Relaxed surfaces of Mn3Ga2Al (Cmmm)

Miller indices refer to the conventional cell with roughly a = 3.8 Å, b = 11.5 Å, c = 3.6 Å. A slab's termination, or an adsorbate's site, needn't be the most stable one. Unless it was free, the lattice is the bulk crystal's, which may come from another functional.

A (131) slab with H added as an adsorbate (8 Al, 16 Ga, 1 H and 24 Mn atoms, net moment 0.1 μB), relaxed in RPBE with the first 24 atoms held:
49
Lattice="8.3856 0 0 -2.7989 9.09 0 0 0 20.9218" pbc="T T F"
Ga 1.374 0.563 5.668
Ga 4.222 0.557 5.735
Ga -1.37 5.102 5.735
Ga 4.168 5.109 5.668
Al 6.981 0.571 5.777
Al 1.389 5.116 5.777
Mn 0 2.81 5.929
Mn 2.798 2.81 5.912
Mn 5.586 2.842 5.914
Mn -0.006 7.387 5.914
Mn 2.793 7.355 5.929
Mn 5.592 7.355 5.912
Mn 0.007 1.127 8.126
Mn 2.787 1.132 8.12
Mn 5.599 1.141 8.128
Ga 1.38 3.433 8.084
Ga 4.208 3.407 8.106
Al 6.993 3.435 8.102
Mn 0.007 5.686 8.128
Mn 2.8 5.672 8.126
Mn 5.58 5.677 8.12
Ga -1.384 7.952 8.106
Al 1.401 7.98 8.102
Ga 4.173 7.978 8.084
Al 4.191 1.606 10.318
Ga 6.977 1.635 10.331
Mn 0.012 3.907 10.307
Mn 2.799 3.912 10.313
Mn 5.581 3.898 10.307
Al -1.4 6.147 10.32
Ga 1.383 6.174 10.318
Ga 4.213 6.163 10.319
Mn -0.007 8.449 10.304
Mn 5.589 8.449 10.291
Mn 2.806 8.461 10.315
Ga 1.421 1.61 10.355
Mn 0.002 2.228 12.526
Mn 2.816 2.195 12.518
Mn 5.585 2.164 12.523
Mn 0 6.719 12.509
Mn 2.798 6.754 12.497
Mn 5.593 6.764 12.485
Al 4.206 4.488 12.599
Al -1.391 9 12.643
Ga 6.955 4.462 12.691
Ga 1.372 8.973 12.677
Ga 4.221 9.006 12.745
Ga 1.43 4.456 12.758
H 4.199 2.788 13.507

A (131) slab with S added as an adsorbate (8 Al, 16 Ga, 24 Mn and 1 S atoms, net moment 0.4 μB), relaxed in RPBE with the first 24 atoms held:
49
Lattice="8.3856 0 0 -2.7989 9.09 0 0 0 20.9218" pbc="T T F"
Ga 1.374 0.563 5.668
Ga 4.222 0.557 5.735
Ga -1.37 5.102 5.735
Ga 4.168 5.109 5.668
Al 6.981 0.571 5.777
Al 1.389 5.116 5.777
Mn 0 2.81 5.929
Mn 2.798 2.81 5.912
Mn 5.586 2.842 5.914
Mn -0.006 7.387 5.914
Mn 2.793 7.355 5.929
Mn 5.592 7.355 5.912
Mn 0.007 1.127 8.126
Mn 2.787 1.132 8.12
Mn 5.599 1.141 8.128
Ga 1.38 3.433 8.084
Ga 4.208 3.407 8.106
Al 6.993 3.435 8.102
Mn 0.007 5.686 8.128
Mn 2.8 5.672 8.126
Mn 5.58 5.677 8.12
Ga -1.384 7.952 8.106
Al 1.401 7.98 8.102
Ga 4.173 7.978 8.084
Ga 1.411 1.61 10.316
Al 4.194 1.605 10.304
Ga 6.986 1.643 10.285
Mn 0.015 3.914 10.274
Mn 2.797 3.922 10.307
Mn 5.582 3.915 10.302
Al -1.401 6.161 10.341
Ga 1.389 6.191 10.337
Mn 5.593 8.444 10.303
Mn -0.01 8.454 10.307
Mn 2.807 8.454 10.321
Ga 4.212 6.153 10.361
Mn 0.011 2.218 12.487
Mn 2.779 2.171 12.452
Mn 5.616 2.16 12.455
Mn 0.01 6.732 12.531
Mn 5.554 6.829 12.536
Al 4.204 4.304 12.627
Ga 6.991 4.448 12.617
Mn 2.828 6.82 12.551
Al -1.393 9.003 12.639
Ga 1.405 4.446 12.693
Ga 1.375 9.024 12.687
Ga 4.22 9.071 12.66
S 4.206 5.967 14.211

A (131) slab with S added as an adsorbate (8 Al, 16 Ga, 24 Mn and 1 S atoms, net moment 0.1 μB), relaxed in RPBE with the first 24 atoms held:
49
Lattice="8.3856 0 0 -2.7989 9.09 0 0 0 20.9218" pbc="T T F"
Ga 1.374 0.563 5.668
Ga 4.222 0.557 5.735
Ga -1.37 5.102 5.735
Ga 4.168 5.109 5.668
Al 6.981 0.571 5.777
Al 1.389 5.116 5.777
Mn 0 2.81 5.929
Mn 2.798 2.81 5.912
Mn 5.586 2.842 5.914
Mn -0.006 7.387 5.914
Mn 2.793 7.355 5.929
Mn 5.592 7.355 5.912
Mn 0.007 1.127 8.126
Mn 2.787 1.132 8.12
Mn 5.599 1.141 8.128
Ga 1.38 3.433 8.084
Ga 4.208 3.407 8.106
Al 6.993 3.435 8.102
Mn 0.007 5.686 8.128
Mn 2.8 5.672 8.126
Mn 5.58 5.677 8.12
Ga -1.384 7.952 8.106
Al 1.401 7.98 8.102
Ga 4.173 7.978 8.084
Al 4.192 1.622 10.346
Ga 6.968 1.646 10.336
Mn 0.013 3.904 10.288
Mn 5.579 3.916 10.347
Al -1.392 6.156 10.298
Ga 1.374 6.188 10.298
Ga 4.213 6.172 10.309
Mn -0.012 8.462 10.296
Mn 2.808 8.475 10.305
Mn 5.59 8.457 10.279
Ga 1.43 1.621 10.361
Mn 2.801 3.927 10.356
Mn 5.6 6.756 12.441
Mn 0.003 2.222 12.507
Mn -0.007 6.726 12.501
Mn 2.799 6.747 12.457
Mn 5.607 2.12 12.577
Mn 2.799 2.152 12.579
Ga 6.976 4.475 12.635
Ga 1.377 8.926 12.611
Al -1.408 8.975 12.632
Ga 1.411 4.472 12.702
Al 4.207 4.538 12.729
Ga 4.235 8.969 12.74
S 4.21 2.825 14.291

A (131) slab (8 Al, 16 Ga and 24 Mn atoms), relaxed in RPBE with the first 24 atoms held:
48
Lattice="8.3856 0 0 -2.7989 9.09 0 0 0 20.9218" pbc="T T F"
Ga 1.374 0.563 5.668
Ga 4.222 0.557 5.735
Ga -1.37 5.102 5.735
Ga 4.168 5.109 5.668
Al 6.981 0.571 5.777
Al 1.389 5.116 5.777
Mn 0 2.81 5.929
Mn 2.798 2.81 5.912
Mn 5.586 2.842 5.914
Mn -0.006 7.387 5.914
Mn 2.793 7.355 5.929
Mn 5.592 7.355 5.912
Mn 0.007 1.127 8.126
Mn 2.787 1.132 8.12
Mn 5.599 1.141 8.128
Ga 1.38 3.433 8.084
Ga 4.208 3.407 8.106
Al 6.993 3.435 8.102
Mn 0.007 5.686 8.128
Mn 2.8 5.672 8.126
Mn 5.58 5.677 8.12
Ga -1.384 7.952 8.106
Al 1.401 7.98 8.102
Ga 4.173 7.978 8.084
Ga 1.42 1.605 10.341
Al 4.192 1.602 10.323
Ga 6.977 1.63 10.32
Mn 0.013 3.905 10.306
Mn 2.794 3.911 10.3
Mn 5.586 3.898 10.299
Al -1.4 6.146 10.326
Ga 4.214 6.148 10.343
Ga 1.384 6.174 10.321
Mn -0.006 8.443 10.299
Mn 2.806 8.449 10.305
Mn 5.587 8.454 10.299
Mn 0.002 2.226 12.514
Mn 2.801 2.227 12.495
Mn 5.598 2.197 12.507
Mn 0.007 6.738 12.51
Mn 2.795 6.771 12.515
Mn 5.594 6.776 12.501
Al 4.205 4.463 12.648
Ga 6.963 4.478 12.692
Al -1.386 9.012 12.652
Ga 1.372 9.024 12.694
Ga 1.426 4.47 12.76
Ga 4.218 9.019 12.758

A (010) slab (4 Al, 8 Ga and 12 Mn atoms), relaxed in r2SCAN:
24
Lattice="3.9247 0 0 0 7.2819 0 0 0 24.109" pbc="T T F"
Mn 0 0 7.019
Mn 0 3.641 7.019
Ga 1.962 1.82 7.132
Ga 1.962 5.461 7.132
Mn 1.962 0 9.117
Al 0 1.82 9.07
Mn 1.962 3.641 9.117
Al 0 5.461 9.07
Ga 1.962 1.82 11.038
Ga 1.962 5.461 11.038
Mn 0 0 11.095
Mn 0 3.641 11.095
Mn 1.962 0 13.014
Mn 1.962 3.641 13.014
Ga 0 1.82 13.072
Ga 0 5.461 13.072
Mn 0 0 14.992
Al 1.962 1.82 15.039
Mn 0 3.641 14.992
Al 1.962 5.461 15.039
Ga 0 1.82 16.977
Ga 0 5.461 16.977
Mn 1.962 0 17.09
Mn 1.962 3.641 17.09

A (131) slab (10 Al, 20 Ga and 30 Mn atoms), relaxed in r2SCAN:
60
Lattice="8.3271 0 0 -2.7778 9.1567 0 0 0 23.1379" pbc="T T F"
Ga 1.366 0.6 6.971
Ga 4.188 0.593 7.029
Al 6.932 0.609 7
Ga -1.364 5.171 7.029
Al 1.379 5.188 7
Ga 4.14 5.179 6.971
Mn 0 2.882 7.134
Mn 2.776 2.882 7.111
Mn 5.547 2.916 7.105
Mn -0.005 7.495 7.105
Mn 2.775 7.46 7.134
Mn 5.551 7.461 7.111
Ga 1.368 3.555 9.326
Al 6.94 3.556 9.34
Al 1.388 8.134 9.34
Ga 4.143 8.133 9.326
Mn 0.003 1.235 9.381
Mn 2.767 1.245 9.376
Mn 5.559 1.245 9.376
Ga 4.181 3.533 9.353
Mn 0.007 5.823 9.376
Mn 2.778 5.813 9.381
Mn 5.541 5.823 9.376
Ga -1.371 8.112 9.353
Ga 1.405 1.803 11.587
Al 4.165 1.819 11.569
Ga 6.925 1.835 11.551
Mn 0.01 4.109 11.574
Mn 2.768 4.107 11.564
Mn 5.552 4.108 11.569
Al -1.387 6.397 11.569
Ga 1.373 6.414 11.551
Ga 4.18 6.381 11.587
Mn 0 8.687 11.569
Mn 2.785 8.688 11.574
Mn 5.542 8.686 11.564
Al 1.39 0.082 13.797
Ga 4.149 0.105 13.785
Ga 6.962 0.083 13.812
Mn 0 2.403 13.757
Mn 2.771 2.393 13.762
Mn 5.564 2.393 13.762
Ga -1.403 4.683 13.785
Ga 1.409 4.662 13.812
Al 4.165 4.66 13.797
Mn 0.011 6.972 13.762
Mn 2.775 6.982 13.757
Mn 5.546 6.972 13.762
Mn 2.783 0.722 16.033
Mn 0.003 0.756 16.004
Mn 5.554 0.756 16.027
Mn 0.002 5.334 16.027
Mn 2.778 5.335 16.004
Mn 5.557 5.3 16.033
Al 1.398 3.029 16.138
Ga 4.142 3.045 16.109
Ga -1.411 7.624 16.109
Al 4.173 7.607 16.138
Ga 6.965 3.038 16.167
Ga 1.412 7.616 16.167

A (151) slab (12 Al, 24 Ga and 36 Mn atoms), relaxed in r2SCAN:
72
Lattice="9.5687 0 0 -3.9319 9.9589 0 0 0 24.2988" pbc="T T F"
Ga 1.55 3.456 7.147
Ga -0.416 8.436 7.147
Mn 2.409 0.924 7.162
Mn 0.443 5.904 7.162
Al 5.037 0.644 7.602
Al 3.071 5.623 7.602
Mn 4.085 3.1 7.726
Mn 2.119 8.079 7.726
Ga 6.647 2.803 8.148
Ga 4.681 7.782 8.148
Mn 7.644 0.335 8.228
Mn 5.678 5.315 8.228
Mn -0.344 2.563 8.779
Mn -2.31 7.543 8.779
Ga 0.615 0.06 8.879
Ga -1.351 5.04 8.879
Al 2.211 2.247 9.517
Mn 1.235 4.719 9.539
Al 0.245 7.226 9.517
Mn -0.731 9.698 9.539
Ga 3.812 4.407 10.042
Ga 1.846 9.387 10.042
Mn 4.827 1.911 10.114
Mn 2.861 6.891 10.114
Ga 7.438 1.632 10.651
Mn 6.422 4.084 10.664
Ga 5.472 6.612 10.651
Mn 4.456 9.064 10.664
Al -0.547 3.793 11.246
Al -2.513 8.773 11.246
Mn 0.432 1.299 11.269
Mn -1.534 6.279 11.269
Ga 3.019 0.989 11.836
Ga 1.053 5.968 11.836
Mn 2.053 3.485 11.885
Mn 0.087 8.464 11.885
Mn 5.648 0.671 12.414
Mn 3.682 5.65 12.414
Ga 4.681 3.167 12.462
Ga 2.715 8.147 12.462
Mn 7.268 2.857 13.03
Mn 5.302 7.836 13.03
Al 8.248 0.363 13.053
Al 6.282 5.342 13.053
Mn 1.279 0.072 13.635
Ga 0.262 2.524 13.648
Mn -0.687 5.051 13.635
Ga -1.704 7.503 13.648
Mn 2.874 2.245 14.184
Mn 0.908 7.224 14.184
Ga 1.923 4.728 14.257
Ga -0.043 9.708 14.257
Al 5.49 1.909 14.782
Mn 4.5 4.417 14.76
Al 3.524 6.889 14.782
Mn 2.534 9.396 14.76
Ga 7.086 4.096 15.42
Ga 5.12 9.075 15.42
Mn 8.044 1.593 15.519
Mn 6.078 6.572 15.519
Mn 0.056 3.821 16.071
Mn -1.91 8.8 16.071
Ga 1.053 1.353 16.151
Ga -0.913 6.333 16.151
Mn 3.615 1.056 16.573
Mn 1.649 6.036 16.573
Al 2.664 3.512 16.697
Al 0.698 8.492 16.697
Mn 5.292 3.232 17.136
Mn 3.326 8.211 17.136
Ga 6.151 0.7 17.152
Ga 4.185 5.679 17.152

A (100) slab (12 Al, 24 Ga and 36 Mn atoms), relaxed in r2SCAN:
72
Lattice="7.2819 0 0 0 11.7785 0 0 0 24.0917" pbc="T T F"
Mn 0 0 7.042
Mn 3.641 0 7.042
Mn 0 3.87 7.026
Mn 3.641 3.87 7.026
Mn 0 7.909 7.026
Mn 3.641 7.909 7.026
Ga 1.82 1.937 7.107
Ga 5.461 1.937 7.107
Al 1.82 5.889 7.067
Al 5.461 5.889 7.067
Ga 1.82 9.841 7.107
Ga 5.461 9.841 7.107
Al 1.82 0 9.079
Al 5.461 0 9.079
Mn 0 1.964 9.114
Mn 3.641 1.964 9.114
Ga 1.82 3.947 9.063
Ga 5.461 3.947 9.063
Mn 0 5.889 9.063
Mn 3.641 5.889 9.063
Ga 1.82 7.831 9.063
Ga 5.461 7.831 9.063
Mn 0 9.815 9.114
Mn 3.641 9.815 9.114
Al 1.82 5.889 11.037
Al 5.461 5.889 11.037
Mn 0 0 11.093
Mn 3.641 0 11.093
Ga 1.82 1.936 11.065
Ga 5.461 1.936 11.065
Mn 0 3.923 11.073
Mn 3.641 3.923 11.073
Mn 0 7.855 11.073
Mn 3.641 7.855 11.073
Ga 1.82 9.842 11.065
Ga 5.461 9.842 11.065
Mn 0 1.966 13.019
Mn 3.641 1.966 13.019
Ga 1.82 3.953 13.026
Ga 5.461 3.953 13.026
Mn 0 5.889 12.998
Mn 3.641 5.889 12.998
Ga 1.82 7.825 13.026
Ga 5.461 7.825 13.026
Mn 0 9.813 13.019
Mn 3.641 9.813 13.019
Al 1.82 0 13.055
Al 5.461 0 13.055
Mn 0 0 15.029
Mn 3.641 0 15.029
Ga 1.82 1.942 15.028
Ga 5.461 1.942 15.028
Mn 0 3.926 14.977
Mn 3.641 3.926 14.977
Al 1.82 5.889 15.012
Al 5.461 5.889 15.012
Mn 0 7.853 14.977
Mn 3.641 7.853 14.977
Ga 1.82 9.837 15.028
Ga 5.461 9.837 15.028
Al 1.82 0 17.025
Al 5.461 0 17.025
Ga 1.82 3.952 16.985
Ga 5.461 3.952 16.985
Mn 0 5.889 17.049
Mn 3.641 5.889 17.049
Ga 1.82 7.827 16.985
Ga 5.461 7.827 16.985
Mn 0 2.02 17.065
Mn 3.641 2.02 17.065
Mn 0 9.759 17.065
Mn 3.641 9.759 17.065
